Relaxed surfaces of MgTa2N4 (Cmcm)

Miller indices refer to the conventional cell with roughly a = 3.0 Å, b = 9.9 Å, c = 10.5 Å. A slab's termination, or an adsorbate's site, needn't be the most stable one. Unless it was free, the lattice is the bulk crystal's, which may come from another functional.

A (001) slab (12 Mg, 48 N and 24 Ta atoms), relaxed in r2SCAN+rVV10 with the first 32 atoms held:
84
Lattice="3.0117 0 0 0 9.8706 0 0 0 46.0559" pbc="T T F"
N 1.506 0.409 17.835
Mg 1.506 3.82 17.835
N 0 5.345 17.835
Mg 0 8.756 17.835
N 0 2.603 19.243
N 1.506 7.538 19.243
Ta 1.506 1.302 19.591
Ta 0 6.237 19.591
N 0 0 20.432
N 1.506 4.935 20.432
Ta 0 3.633 21.272
Ta 1.506 8.569 21.272
N 1.506 2.332 21.621
N 0 7.268 21.621
Mg 0 1.115 23.028
N 0 4.526 23.028
Mg 1.506 6.05 23.028
N 1.506 9.461 23.028
N 1.506 2.332 24.435
N 0 7.268 24.435
Ta 0 3.633 24.783
Ta 1.506 8.569 24.783
N 0 0 25.624
N 1.506 4.935 25.624
Ta 1.506 1.302 26.465
Ta 0 6.237 26.465
N 0 2.603 26.813
N 1.506 7.538 26.813
N 1.506 0.409 28.221
Mg 1.506 3.82 28.221
N 0 5.345 28.221
Mg 0 8.756 28.221
N 1.506 0.217 7.485
Mg 0 8.805 7.778
N 1.506 7.346 8.667
Ta 1.506 1.305 8.947
N 0 2.59 8.891
Ta 0 6.29 9.532
N 1.506 4.931 10.042
N 0 9.804 10.022
Ta 0 3.464 10.763
Ta 1.506 8.756 10.892
N 0 7.263 11.205
N 1.506 2.289 11.284
N 0 4.508 12.616
N 1.506 9.472 12.648
Mg 0 1.153 12.707
Mg 1.506 6.005 12.696
N 0 7.274 14.037
N 1.506 2.328 14.064
Ta 0 3.663 14.327
Ta 1.506 8.555 14.452
N 0 0 15.231
N 1.506 4.949 15.226
Ta 1.506 1.338 16.086
Ta 0 6.212 16.076
N 1.506 7.539 16.412
N 0 2.606 16.454
N 0 2.603 29.644
N 1.506 7.541 29.602
Ta 1.506 1.277 29.98
Ta 0 6.273 29.97
N 0 0.014 30.83
N 1.506 4.936 30.825
Ta 0 3.62 31.604
Ta 1.506 8.599 31.729
N 1.506 2.339 32.019
N 0 7.263 31.992
Mg 1.506 6.089 33.349
Mg 0 1.07 33.36
N 0 4.537 33.408
N 1.506 9.443 33.44
N 0 7.224 34.772
N 1.506 2.328 34.851
Ta 0 3.821 35.164
Ta 1.506 8.4 35.292
N 1.506 4.869 36.034
N 0 9.866 36.014
Ta 1.506 1.355 36.524
Ta 0 6.24 37.109
N 1.506 7.525 37.165
N 0 2.411 37.389
Mg 1.506 3.87 38.278
N 0 5.153 38.571

A (130) slab (16 Mg, 64 N and 32 Ta atoms), relaxed in r2SCAN+rVV10 with the first 40 atoms held:
112
Lattice="6.6907 0 0 0 10.3853 0 0 0 32.1195" pbc="T T F"
Ta 3.27 0.841 12.959
Ta 3.27 4.352 12.959
N 1.294 1.189 13.191
N 1.294 4.004 13.191
Mg 6.07 2.596 13.48
N 3.929 2.596 13.562
N 4.533 7.789 14.115
Mg 2.392 7.789 14.196
N 0.477 6.382 14.485
N 0.477 9.196 14.485
Ta 5.191 6.033 14.717
Ta 5.191 9.545 14.717
N 3.214 0 14.949
N 3.214 5.193 14.949
Ta 1.237 0.841 15.181
Ta 1.237 4.352 15.181
N 5.951 1.189 15.413
N 5.951 4.004 15.413
Mg 4.036 2.596 15.702
N 1.895 2.596 15.783
N 2.499 7.789 16.336
Mg 0.358 7.789 16.418
N 5.134 6.382 16.707
N 5.134 9.196 16.707
Ta 3.157 6.033 16.939
Ta 3.157 9.545 16.939
N 1.18 0 17.17
N 1.18 5.193 17.17
Ta 5.894 0.841 17.402
Ta 5.894 4.352 17.402
N 3.917 1.189 17.634
N 3.917 4.004 17.634
Mg 2.003 2.596 17.923
N 6.552 2.596 18.005
N 0.466 7.789 18.558
Mg 5.015 7.789 18.639
N 3.1 6.382 18.928
N 3.1 9.196 18.928
Ta 1.124 6.033 19.16
Ta 1.124 9.545 19.16
N 3.889 7.789 7.417
N 6.566 6.247 7.739
Mg 1.595 7.789 7.67
N 6.566 9.331 7.739
Ta 4.634 6.079 8.1
Ta 4.634 9.498 8.1
N 2.582 5.263 8.38
N 2.582 10.315 8.38
Ta 0.719 0.632 8.542
N 1.287 2.596 8.538
Ta 0.719 4.56 8.542
N 5.251 1.127 8.724
N 5.251 4.066 8.724
Mg 3.473 2.596 8.857
N 1.856 7.789 9.752
Mg 6.423 7.789 9.841
N 4.586 6.424 10.034
N 4.586 9.154 10.034
Ta 2.589 6.047 10.288
Ta 2.589 9.531 10.288
N 0.62 0.072 10.452
N 0.62 5.12 10.452
Ta 5.267 0.888 10.657
Ta 5.267 4.304 10.657
N 3.312 1.198 10.971
N 3.312 3.994 10.971
Mg 1.438 2.596 11.177
N 6.005 2.596 11.306
N 6.584 7.789 11.924
Mg 4.446 7.789 12.01
N 2.504 6.368 12.291
N 2.504 9.21 12.291
Ta 0.521 6.01 12.521
Ta 0.521 9.568 12.521
N 5.247 5.199 12.729
N 5.247 10.379 12.729
N 5.838 0.006 19.391
N 5.838 5.186 19.391
Ta 3.873 0.817 19.598
Ta 3.873 4.376 19.598
N 1.89 1.175 19.828
N 1.89 4.017 19.828
Mg 6.639 2.596 20.109
N 4.501 2.596 20.195
N 5.08 7.789 20.813
Mg 2.956 7.789 20.942
N 1.082 6.391 21.148
N 1.082 9.187 21.148
Ta 5.818 6.081 21.462
Ta 5.818 9.497 21.462
N 3.774 5.265 21.667
N 3.774 10.313 21.667
Ta 1.805 0.854 21.832
Ta 1.805 4.338 21.832
N 6.499 1.232 22.085
N 6.499 3.961 22.085
Mg 4.661 2.596 22.278
N 2.538 2.596 22.367
Mg 0.921 7.789 23.263
N 5.834 6.319 23.395
N 5.834 9.259 23.395
Ta 3.675 5.825 23.577
N 3.107 7.789 23.581
Ta 3.675 9.753 23.577
N 1.812 0.07 23.739
N 1.812 5.123 23.739
Ta 6.451 0.887 24.019
Ta 6.451 4.306 24.019
N 4.519 1.054 24.381
Mg 2.799 2.596 24.45
N 4.519 4.139 24.381
N 0.505 2.596 24.702

A (130) slab (10 Mg, 40 N and 20 Ta atoms), relaxed in r2SCAN+rVV10:
70
Lattice="6.6907 0 0 0 10.3853 0 0 0 25.4548" pbc="T T F"
N 3.866 7.789 7.401
Mg 1.542 7.789 7.648
N 6.551 6.214 7.679
N 6.551 9.364 7.679
Ta 4.61 6.081 8.075
Ta 4.61 9.497 8.075
N 1.275 2.596 8.395
N 2.586 5.262 8.358
N 2.586 10.316 8.358
Ta 0.741 0.63 8.479
Ta 0.741 4.562 8.479
N 5.22 1.134 8.692
N 5.22 4.058 8.692
Mg 3.458 2.596 8.791
N 1.822 7.789 9.739
Mg 6.382 7.789 9.887
N 4.576 6.42 10.007
N 4.576 9.158 10.007
Ta 2.564 6.055 10.29
Ta 2.564 9.522 10.29
N 0.615 0.074 10.407
N 0.615 5.118 10.407
Ta 5.298 0.883 10.592
Ta 5.298 4.309 10.592
N 3.314 1.194 10.969
N 3.314 3.999 10.969
N 6.032 2.596 11.243
Mg 1.47 2.596 11.254
N 6.559 7.789 11.954
Mg 4.416 7.789 12.09
N 2.507 6.367 12.285
N 2.507 9.211 12.285
Ta 0.479 5.995 12.555
Ta 0.479 9.583 12.555
N 5.247 0 12.727
N 5.247 5.193 12.727
Ta 3.325 0.802 12.9
Ta 3.325 4.391 12.9
N 1.297 1.174 13.17
N 1.297 4.018 13.17
Mg 6.078 2.596 13.365
N 3.936 2.596 13.501
Mg 2.334 7.789 14.201
N 4.463 7.789 14.212
N 0.49 6.387 14.485
N 0.49 9.191 14.485
Ta 5.196 6.076 14.863
Ta 5.196 9.502 14.863
N 3.189 5.267 15.048
N 3.189 10.311 15.048
Ta 1.24 0.863 15.165
Ta 1.24 4.33 15.165
N 5.919 1.227 15.448
N 5.919 3.966 15.448
Mg 4.113 2.596 15.568
N 1.982 2.596 15.715
Mg 0.346 7.789 16.664
N 5.275 6.327 16.763
N 5.275 9.251 16.763
Ta 3.063 5.823 16.976
Ta 3.063 9.755 16.976
N 1.218 0.07 17.097
N 1.218 5.123 17.097
N 2.529 7.789 17.06
Ta 5.884 0.888 17.38
Ta 5.884 4.304 17.38
N 3.944 1.022 17.776
Mg 2.262 2.596 17.807
N 3.944 4.171 17.776
N 6.629 2.596 18.054

A (154) slab (16 Mg, 64 N and 32 Ta atoms), relaxed in r2SCAN+rVV10 with the first 43 atoms held:
112
Lattice="9.0026 0 0 1.0727 12.3073 0 0 0 25.8515" pbc="T T F"
Mg 8.391 7.073 10.843
Ta 1.973 4.95 10.91
Mg 7.095 0.805 11.023
Ta 4.511 2.928 10.956
N 1.484 6.832 11.222
N 3.946 5.103 11.318
N 6.465 8.364 11.435
Ta 4.492 8.799 11.401
N 6.484 3.496 11.63
N 2.519 9.649 11.63
N 7.576 10.935 11.824
N 9.022 1.889 11.941
Ta 9.548 10.5 11.859
N 2.481 0.16 12.037
Mg 5.873 6.187 12.236
Ta 1.992 2.042 12.349
Ta 8.457 4.064 12.303
Mg 5.649 12.226 12.416
N 7.968 5.946 12.615
N 1.427 4.217 12.711
N 3.946 7.478 12.829
Ta 1.973 7.913 12.794
N 3.965 2.61 13.023
N 9.003 8.763 13.023
N 5.057 10.049 13.217
N 6.503 1.003 13.334
Ta 7.029 9.614 13.252
N 1.035 11.581 13.43
Mg 3.354 5.301 13.629
Ta 8.476 1.156 13.743
Ta 5.938 3.178 13.696
Mg 3.13 11.34 13.81
N 5.449 5.06 14.008
N 7.911 3.331 14.105
N 1.427 6.592 14.222
Ta 8.457 7.027 14.187
N 1.446 1.724 14.416
N 6.484 7.878 14.416
Ta 4.511 8.728 14.645
N 2.538 9.163 14.61
N 3.984 0.117 14.727
N 7.519 10.695 14.824
Mg 0.835 4.415 15.022
N 9.477 11.911 7.223
N 5.039 1.086 7.564
N 5.128 6.329 7.59
Mg 3.756 2.751 7.848
N 2.2 4.125 7.792
N 7.625 4.612 7.76
Ta 6.978 0.67 7.887
Ta 6.924 6.708 8.154
Ta 0.456 5.043 8.298
N 9.125 6.891 8.428
N 6.574 8.668 8.368
Mg 4.429 8.95 8.382
N 2.477 9.867 8.573
Ta 9.774 10.659 8.681
N 2.528 5.021 8.881
N 7.473 11.509 9.017
Ta 4.43 0.065 9.116
N 2.512 0.459 9.114
N 7.687 1.934 9.194
N 5.061 3.66 9.177
Ta 4.449 5.832 9.322
Ta 7.03 3.818 9.446
Mg 1.757 8.02 9.49
Mg 0.762 1.712 9.664
N 6.502 6.008 9.911
N 3.933 7.668 9.902
Ta 7.057 9.684 9.901
N 8.982 9.247 10.028
N 4.967 10.493 10.092
N 8.988 4.388 10.199
N 1.103 11.781 10.332
Ta 3.131 11.382 10.412
N 2.522 2.755 10.597
N 5.004 1.05 10.676
Ta 3.41 2.28 14.999
Mg 9.613 10.19 14.983
Ta 6.028 0.257 15.099
N 2.902 4.168 15.396
N 5.35 2.442 15.47
Ta 5.85 6.103 15.611
N 7.896 5.717 15.738
N 7.854 0.945 15.889
N 4.034 7.052 15.981
N 9.044 8.276 16.01
Ta 2.019 7.838 16.224
N 4.998 9.84 16.244
N 2.504 11.562 16.189
Mg 7.202 3.351 16.536
Ta 4.682 11.782 16.472
Ta 1.02 1.261 16.641
Mg 7.196 9.6 16.586
N 2.939 1.511 16.913
N 0.39 3.285 16.904
N 5.336 4.747 16.933
Ta 3.414 5.208 16.904
N 6.492 12.176 17.13
Ta 8.323 6.887 17.22
N 1.426 6.087 17.29
N 8.892 10.599 17.447
N 6.624 7.643 17.558
Mg 4.646 8.385 17.618
Mg 4.683 2.696 17.748
Ta 7.259 0.578 17.76
N 2.526 8.943 17.754
Ta 1.66 10.804 17.797
Ta 0.994 4.43 18.242
N 0.295 0.477 18.321
N 6.617 2.229 18.267
N 2.854 4.042 18.408

A (132) slab (12 Mg, 48 N and 24 Ta atoms), relaxed in r2SCAN+rVV10:
84
Lattice="6.6907 0 0 -2.6237 11.2958 0 0 0 26.9008" pbc="T T F"
N 1.721 8.327 7.311
N 1.428 0.59 7.83
Mg 3.326 1.104 8.138
Ta -0.038 8.352 8.076
N 5.285 1.829 8.283
Ta 0.686 2.224 8.348
N -0.093 4.278 8.295
N 4.621 8.679 8.384
N 2.582 3.119 8.463
Ta 4.751 3.879 8.546
N 3.903 5.693 8.482
Mg 1.783 5.255 8.572
Ta 2.721 9.106 8.797
N 0.601 9.666 9.314
N -0.115 6.955 9.381
Mg -1.344 10.646 9.496
Ta 4.544 6.99 9.693
N 3.303 10.729 9.953
Ta 5.326 1.223 10.253
N 2.63 7.812 10.278
N 3.346 0.951 10.354
N 0.604 2.123 10.352
Ta 2.617 3.058 10.523
N 4.596 3.516 10.455
N 1.898 4.89 10.673
Mg -0.209 4.911 10.793
Ta 0.599 8.543 11.019
N -1.325 8.734 11.326
N 4.539 6.042 11.505
Ta 2.582 6.253 11.888
Mg 3.512 10 12.004
N 1.347 9.894 12.179
Ta 3.227 0.457 12.282
N 1.298 0.006 12.418
N 5.28 1.255 12.396
N 0.584 6.943 12.405
Ta 0.523 2.139 12.535
N 2.518 2.542 12.491
N -0.116 3.996 12.689
Mg 4.427 3.944 12.782
Ta -1.412 7.614 12.954
N 3.311 7.823 13.33
N 2.526 5.157 13.57
Ta 0.559 5.366 13.947
Mg 1.411 9.036 14.119
N -0.737 8.983 14.212
N 3.319 10.438 14.41
Ta -1.376 10.841 14.366
N 3.181 0.429 14.505
N 0.472 1.678 14.483
N 5.253 6.037 14.496
Ta 5.234 1.227 14.619
N 4.491 3.085 14.722
Mg 2.325 2.98 14.897
Ta 3.256 6.726 15.013
N 1.299 6.937 15.396
N 0.472 4.246 15.574
Ta 5.238 4.437 15.882
Mg -0.645 8.068 16.108
N 3.939 8.09 16.228
N 1.241 9.464 16.445
Ta 3.22 9.922 16.378
N 5.115 0.733 16.547
N -1.457 10.857 16.549
Ta 3.135 0.461 16.648
N 3.207 5.167 16.623
N 2.535 2.251 16.948
Ta 1.294 5.99 17.208
Mg 0.49 2.334 17.405
N -0.738 6.025 17.52
N 5.236 3.314 17.586
Ta 3.117 3.874 18.104
Mg 4.055 7.724 18.329
N 1.935 7.287 18.418
Ta 1.086 9.101 18.355
N 3.256 9.861 18.438
N 1.216 4.3 18.517
N -0.761 8.701 18.606
Ta -1.539 10.756 18.553
N 0.552 11.151 18.618
Mg 5.135 0.58 18.763
Ta -0.815 4.627 18.824
N 0.342 1.094 19.071
N 4.117 4.652 19.59

A (023) slab (8 Mg, 32 N and 16 Ta atoms), relaxed in r2SCAN+rVV10 with the first 23 atoms held:
56
Lattice="3.0117 0 0 1.5059 18.085 0 0 0 25.8704" pbc="T T F"
N 1.506 9.307 11.18
Mg 3.012 7.503 11.633
Ta 3.012 10.573 11.642
Ta 3.012 1.642 11.72
Ta 1.506 4.516 11.682
N 1.506 12.121 11.701
Ta 3.012 13.67 11.76
Mg 3.012 16.74 11.769
N 1.506 14.935 12.223
N 1.506 17.988 12.645
N 1.506 2.507 12.752
N 3.012 5.099 13.118
N 1.506 7.691 13.484
N 3.012 10.295 13.592
N 3.012 13.348 14.014
Ta 3.012 8.556 14.516
Mg 1.506 11.543 14.467
Ta 1.506 14.613 14.476
N 3.012 16.162 14.535
Mg 3.012 2.695 14.604
Ta 1.506 5.682 14.554
Ta 1.506 17.71 14.595
N 1.506 0.89 15.057
N 1.551 14.559 7.719
N 3.077 17.376 7.713
N 3.016 5.296 8.248
Ta 3.048 15.438 8.538
Ta 0.094 0.06 8.716
N 3.012 8.075 8.713
N 1.602 1.779 8.842
Mg 3.099 3.268 8.755
Ta 1.511 6.428 8.798
Mg 1.536 12.788 9.05
N 3.012 10.871 9.131
Ta 1.505 9.492 9.184
N 3.042 13.879 9.912
N 1.592 16.628 9.912
N 1.338 1.285 10.202
N 3.005 3.658 10.733
N 1.505 6.275 10.703
N 1.506 3.891 15.52
N 3.011 6.524 15.51
N 1.506 9.179 15.905
N 3.012 11.809 16.114
N 1.506 14.38 16.533
Mg 3.012 15.789 16.848
Ta 1.506 0.764 17.031
N 1.506 17.411 17.008
Ta 1.507 12.406 17.153
Ta 1.505 3.752 17.422
N 3.012 2.131 17.542
Ta 3.012 9.611 17.483
N 3.011 4.925 17.945
Mg 1.506 6.722 17.933
N 3.012 8.01 18.309
N 1.506 10.814 18.292

A (131) slab (10 Mg, 40 N and 20 Ta atoms), relaxed in r2SCAN+rVV10 with the first 27 atoms held:
70
Lattice="6.6907 0 0 2.0335 10.6203 0 0 0 25.651" pbc="T T F"
N 7.281 8.761 10.981
Ta 5.304 9.535 11.384
N 3.327 9.827 11.684
N 6.566 5.932 11.795
N 2.51 4.479 11.863
Mg 4.425 5.915 11.875
Ta 7.225 4.09 12.017
Ta 3.27 2.348 12.118
N 5.247 3.219 12.068
N 3.929 0.506 12.34
Mg 6.07 0.523 12.261
N 1.294 1.959 12.273
N 2.51 7.231 12.451
Ta 7.225 7.523 12.751
N 5.247 8.297 13.154
Ta 3.27 9.07 13.556
N 7.984 9.362 13.856
N 7.167 4.014 14.035
Mg 2.392 5.451 14.047
N 4.533 5.468 13.967
N 3.214 2.754 14.24
Ta 5.191 3.625 14.189
Ta 1.237 1.884 14.291
Mg 4.036 0.058 14.433
N 5.951 1.495 14.445
N 1.895 0.041 14.513
N 7.167 6.766 14.624
N 3.884 6.916 7.38
N 6.56 5.402 7.476
Mg 1.684 6.598 7.607
N 1.409 1.692 7.697
Ta 4.678 5.115 7.733
N 2.583 4.276 7.821
Mg 3.312 2.235 7.913
N 5.282 2.975 7.916
Ta 0.657 3.395 7.883
N 6.571 8.291 8.058
Ta 4.649 8.383 8.418
N 2.608 9.203 8.924
Ta 7.35 9.69 9.245
Mg 1.309 0.564 9.444
N 5.339 10.232 9.499
N 4.572 5.054 9.685
Mg 6.473 6.237 9.722
N 1.883 6.403 9.686
Ta 2.626 4.573 9.841
Ta 5.342 2.702 9.928
N 7.263 3.704 9.877
N 5.96 0.911 10.031
N 3.363 2.486 10.119
N 4.59 7.661 10.253
Ta 2.628 7.957 10.565
Ta 5.233 7.034 14.876
N 3.184 7.782 15.444
Ta 8 8.755 15.847
N 5.21 3.506 16.177
Mg 7.066 4.823 16.192
N 5.936 8.887 16.177
N 1.239 2.269 16.342
Ta 3.126 3.007 16.258
Ta 5.844 1.501 16.396
Mg 4.12 10.604 16.614
N 2.529 4.873 16.671
N 5.335 6.176 16.682
N 8.644 10.315 16.739
N 3.926 1.184 16.751
Ta 3.084 6.757 17.184
N 7.938 7.442 17.507
Ta 5.903 7.674 17.687
N 4.152 7.721 18.499

A (154) slab (16 Mg, 64 N and 32 Ta atoms), relaxed in r2SCAN+rVV10 with the first 42 atoms held:
112
Lattice="9.0026 0 0 1.0727 12.3073 0 0 0 26.0456" pbc="T T F"
Ta 8.476 1.156 10.956
Mg 3.13 11.34 11.023
N 5.449 5.06 11.222
N 7.911 3.331 11.318
N 1.427 6.592 11.435
Ta 8.457 7.027 11.401
N 1.446 1.724 11.63
N 6.484 7.878 11.63
N 2.538 9.163 11.824
N 3.984 0.117 11.941
Ta 4.511 8.728 11.859
N 7.519 10.695 12.037
Mg 0.835 4.415 12.236
Ta 5.957 0.27 12.349
Ta 3.419 2.292 12.303
Mg 9.614 10.454 12.416
N 2.93 4.174 12.615
N 5.392 2.445 12.711
N 7.911 5.706 12.829
Ta 5.938 6.141 12.794
N 7.93 0.838 13.023
N 3.965 6.992 13.023
N 9.022 8.277 13.217
Ta 1.992 7.842 13.252
N 2.538 11.538 13.334
N 5 9.809 13.43
Mg 7.319 3.529 13.629
Ta 0.9 1.406 13.696
Ta 4.511 11.691 13.743
Mg 7.095 9.568 13.81
N 0.411 3.288 14.008
N 2.873 1.559 14.105
N 5.392 4.82 14.222
Ta 3.419 5.255 14.187
N 1.446 6.106 14.416
N 6.484 12.259 14.416
Ta 8.476 6.956 14.645
N 6.503 7.391 14.61
N 9.022 10.652 14.727
N 2.481 8.923 14.824
Mg 4.8 2.643 15.022
Ta 7.384 0.52 15.089
N 9.037 4.785 7.568
Ta 2.942 11.432 7.748
N 1.134 11.799 7.658
N 5.196 1.235 7.81
N 2.53 2.847 7.759
Ta 2.058 4.862 8.138
Mg 8.465 6.852 8.176
Mg 7.154 0.904 8.276
Ta 4.551 2.938 8.323
N 1.607 6.889 8.368
N 6.336 7.94 8.415
N 3.974 5.08 8.471
N 2.717 9.697 8.55
Ta 4.664 8.672 8.848
N 6.4 3.605 8.911
Ta 9.525 10.55 9.12
N 7.668 10.934 9.08
N 2.479 0.118 9.197
N 8.924 1.91 9.152
Ta 8.357 4.08 9.178
Mg 5.775 5.901 9.295
Ta 1.882 2.173 9.448
Mg 4.611 0.274 9.598
N 1.473 4.186 9.888
N 7.955 5.918 9.923
Ta 1.92 7.828 9.94
N 3.949 7.442 10.079
N 9.025 8.766 10.115
N 3.945 2.486 10.179
N 5.099 9.956 10.282
Ta 7.118 9.627 10.456
N 6.514 0.979 10.557
N 1.063 11.54 10.645
Mg 3.376 5.218 10.786
Ta 6.057 3.208 10.945
Mg 4.561 8.487 15.05
Ta 2.048 10.809 15.11
N 6.882 2.382 15.391
N 0.322 0.648 15.452
Ta 0.855 4.331 15.612
N 2.864 3.989 15.729
N 3.877 11.442 15.895
N 8.01 5.281 15.968
N 4.021 6.515 16.024
Ta 5.934 6.102 16.198
N 8.927 8.071 16.215
N 6.446 9.799 16.201
Ta 8.613 10.008 16.462
Mg 2.139 7.841 16.592
Ta 5.992 11.871 16.691
Mg 2.124 1.673 16.76
N 4.291 1.489 16.884
N 0.353 2.984 16.932
Ta 7.441 3.413 16.921
N 7.966 12.044 16.931
N 5.504 4.293 17.067
N 1.441 10.35 17.105
Ta 3.212 5.111 17.365
N 1.52 5.925 17.495
N 3.848 8.837 17.465
Mg 8.564 6.619 17.606
N 6.468 7.195 17.743
Ta 5.621 9.05 17.816
Ta 3.256 11.087 17.776
Mg 8.525 0.96 17.987
Ta 4.939 2.772 18.178
N 1.453 0.382 18.299
N 5.298 11.043 18.335
N 6.887 2.381 18.463
N 3.487 3.839 18.807

A (023) slab (16 Mg, 64 N and 32 Ta atoms), relaxed in r2SCAN+rVV10 with the first 46 atoms held:
112
Lattice="6.0234 0 0 1.5059 18.085 0 0 0 26.2363" pbc="T T F"
N 1.506 9.307 11.18
N 4.518 9.307 11.18
Mg 3.012 7.503 11.633
Mg 6.023 7.503 11.633
Ta 3.012 10.573 11.642
Ta 6.023 10.573 11.642
Ta 3.012 1.642 11.72
Ta 6.023 1.642 11.72
Ta 1.506 4.516 11.682
Ta 4.518 4.516 11.682
N 1.506 12.121 11.701
N 4.518 12.121 11.701
Ta 3.012 13.67 11.76
Ta 6.023 13.67 11.76
Mg 3.012 16.74 11.769
Mg 6.023 16.74 11.769
N 1.506 14.935 12.223
N 4.518 14.935 12.223
N 1.506 17.988 12.645
N 4.518 17.988 12.645
N 1.506 2.507 12.752
N 4.518 2.507 12.752
N 3.012 5.099 13.118
N 6.023 5.099 13.118
N 1.506 7.691 13.484
N 4.518 7.691 13.484
N 3.012 10.295 13.592
N 6.023 10.295 13.592
N 3.012 13.348 14.014
N 6.023 13.348 14.014
Ta 3.012 8.556 14.516
Ta 6.023 8.556 14.516
Mg 1.506 11.543 14.467
Mg 4.518 11.543 14.467
Ta 1.506 14.613 14.476
Ta 4.518 14.613 14.476
N 3.012 16.162 14.535
N 6.023 16.162 14.535
Mg 3.012 2.695 14.604
Mg 6.023 2.695 14.604
Ta 1.506 5.682 14.554
Ta 4.518 5.682 14.554
Ta 1.506 17.71 14.595
Ta 4.518 17.71 14.595
N 1.506 0.89 15.057
N 4.518 0.89 15.057
N 1.46 14.945 7.837
N 5.804 2.284 7.944
N 2.92 17.609 7.932
N 5.978 17.61 7.948
N 2.788 2.202 8.005
Mg 1.31 3.561 7.997
N 6.095 5.377 8.228
N 3.046 5.325 8.287
Ta 5.942 0.627 8.735
N 3.018 8.125 8.695
N 6.046 8.135 8.717
Ta 2.918 0.507 8.767
Mg 4.272 3.3 8.844
Ta 4.569 6.432 8.784
Ta 1.568 6.471 8.827
Mg 1.48 13.128 8.91
Ta 2.859 15.841 8.905
Ta 6.079 15.838 8.904
Ta 4.521 9.457 9.19
Ta 1.504 9.558 9.184
N 3.04 10.857 9.173
N 6.006 10.864 9.171
Mg 4.501 12.503 9.445
N 3.086 13.892 9.842
N 5.906 13.89 9.848
N 4.468 16.48 9.986
N 1.457 16.514 10.064
N 4.49 1.085 10.347
N 1.467 1.017 10.384
N 3.027 3.681 10.705
N 6.011 3.694 10.705
N 1.522 6.313 10.718
N 4.537 6.309 10.684
N 1.489 3.885 15.518
N 3.024 6.504 15.531
N 6.008 6.517 15.531
N 4.498 3.889 15.553
N 4.545 9.113 15.889
N 1.545 9.181 15.852
N 3.061 11.769 16.172
N 6.073 11.803 16.25
N 1.432 14.391 16.395
N 4.635 14.393 16.388
Mg 6.04 15.78 16.792
Ta 4.514 0.741 17.046
Ta 1.507 0.639 17.052
N 1.477 17.426 17.064
N 4.535 17.419 17.066
Ta 1.658 12.442 17.331
Ta 4.462 12.445 17.333
Mg 3.037 15.155 17.326
Ta 1.444 3.727 17.409
Mg 4.763 6.898 17.393
N 2.989 2.063 17.519
N 6.017 2.073 17.541
Ta 4.467 3.766 17.453
Ta 3.093 9.571 17.501
Ta 6.117 9.691 17.469
N 5.989 4.873 17.949
N 2.94 4.821 18.008
Mg 1.702 6.636 18.239
N 6.247 7.996 18.232
N 3.231 7.914 18.293
N 1.597 10.674 18.304
N 4.563 10.673 18.288
N 3.058 13.338 18.399

A (150) slab (14 Mg, 56 N and 28 Ta atoms), relaxed in r2SCAN+rVV10:
98
Lattice="9.0026 0 0 0 10.3853 0 0 0 26.671" pbc="T T F"
N 1.901 0.925 7.692
N 1.901 4.268 7.692
Mg 5.171 7.789 7.82
N 7.181 7.789 7.783
N 5.23 5.607 8.204
N 5.23 9.971 8.204
Ta 3.713 0.831 8.304
Ta 3.713 4.361 8.304
N 4.432 2.596 8.668
Ta 7.532 6.106 8.732
Ta 7.532 9.472 8.732
N 0.384 6.363 9.094
N 0.384 9.215 9.094
Mg 1.923 7.789 9.235
Mg 6.378 2.596 9.347
Ta 1.008 0.813 9.361
N 7.9 1.09 9.363
N 7.9 4.103 9.363
Ta 1.008 4.38 9.361
N 4.122 7.789 9.597
N 3.005 0.169 10.02
N 3.005 5.024 10.02
N 1.441 2.596 10.274
Ta 4.854 6.102 10.355
Ta 4.854 9.476 10.355
N 6.846 6.429 10.543
N 6.846 9.149 10.543
Mg 3.525 2.596 10.878
Mg 8.718 7.789 10.896
N 5.471 1.139 11.099
N 5.471 4.054 11.099
Ta 7.537 0.79 11.341
Ta 7.537 4.402 11.341
N 1.829 7.789 11.308
N 0.368 0.006 11.727
N 0.368 5.187 11.727
N 7.939 2.596 12.019
Ta 2.259 5.998 11.999
Ta 2.259 9.58 11.999
N 4.313 6.387 12.217
N 4.313 9.191 12.217
Mg 1.059 2.596 12.398
Mg 6.185 7.789 12.555
N 2.913 1.184 12.791
N 2.913 4.008 12.791
Ta 4.962 0.827 12.981
Ta 4.962 4.366 12.981
N 8.279 7.789 12.953
N 6.857 0 13.335
N 6.857 5.193 13.335
N 5.435 2.596 13.718
Ta 8.752 6.019 13.69
Ta 8.752 9.559 13.69
N 1.799 6.377 13.88
N 1.799 9.201 13.88
Mg 7.529 2.596 14.116
Mg 3.652 7.789 14.273
N 0.399 1.194 14.454
N 0.399 3.999 14.454
Ta 2.453 0.806 14.672
Ta 2.453 4.387 14.672
N 5.775 7.789 14.652
N 4.344 5.198 14.944
N 4.344 10.38 14.944
Ta 6.177 5.983 15.33
Ta 6.177 9.595 15.33
N 2.883 2.596 15.363
N 8.244 6.331 15.572
N 8.244 9.247 15.572
Mg 4.996 2.596 15.775
Mg 1.187 7.789 15.793
N 6.869 1.236 16.128
N 6.869 3.956 16.128
Ta 8.861 0.91 16.316
Ta 8.861 4.283 16.316
N 3.271 7.789 16.397
N 1.706 5.362 16.651
N 1.706 10.216 16.651
N 0.59 2.596 17.074
Ta 3.704 6.006 17.31
N 5.814 6.283 17.308
Mg 7.336 7.789 17.324
N 5.814 9.295 17.308
Ta 3.704 9.572 17.31
Mg 2.789 2.596 17.436
N 4.328 1.17 17.577
N 4.328 4.022 17.577
Ta 6.182 0.913 17.939
Ta 6.182 4.279 17.939
N 0.28 7.789 18.003
Ta 0.999 6.024 18.367
Ta 0.999 9.554 18.367
N 8.484 0.415 18.467
N 8.484 4.778 18.467
N 6.533 2.596 18.888
Mg 8.543 2.596 18.851
N 2.81 6.117 18.979
N 2.81 9.461 18.979
